Relaxed crystal structures

Ca2Ir2Ge (C2/c), relaxed in r2SCAN:
{"group": "C2/c", "cell": {"a": 9.731, "b": 5.773, "c": 7.541, "beta": 101.5}, "sites": [["Ca", "8f", 0.3541, 0.1376, 0.3585], ["Ir", "8f", 0.1369, 0.149, 0.0103], ["Ge", "4e", 0, 0.0815, 0.25]]}

Ca3Ir2 (P4132), relaxed in r2SCAN:
{"group": "P4_132", "cell": {"a": 7.575}, "sites": [["Ca", "12d", 0.125, 0.2009, 0.4509], ["Ir", "8c", 0.0769, 0.0769, 0.0769]]}

Ca3Ir4Sn4 (I-43m), relaxed in r2SCAN:
{"group": "I-43m", "cell": {"a": 8.004}, "sites": [["Ca", "6b", 0, 0.5, 0.5], ["Ir", "8c", 0.126, 0.126, 0.126], ["Sn", "8c", 0.3075, 0.3075, 0.3075]]}

CaIr4B4 (P42/n), relaxed in r2SCAN:
{"group": "P4_2/n", "origin": 1, "cell": {"a": 7.591, "c": 3.969}, "sites": [["Ca", "2b", 0, 0, 0.5], ["Ir", "8g", 0.1119, 0.3457, 0.1088], ["B", "8g", 0.2217, 0.343, 0.6091]]}

CaIr4Ge4 (I422), relaxed in r2SCAN:
{"group": "I422", "cell": {"a": 8.404, "c": 4.74}, "sites": [["Ca", "2a", 0, 0, 0], ["Ir", "8j", 0.1174, 0.6174, 0.25], ["Ge", "8j", 0.3203, 0.8203, 0.25]]}

Ca3Ir4Sb4 (I-43m), relaxed in r2SCAN:
{"group": "I-43m", "cell": {"a": 8.019}, "sites": [["Ca", "6b", 0, 0.5, 0.5], ["Ir", "8c", 0.1345, 0.1345, 0.1345], ["Sb", "8c", 0.3138, 0.3138, 0.3138]]}
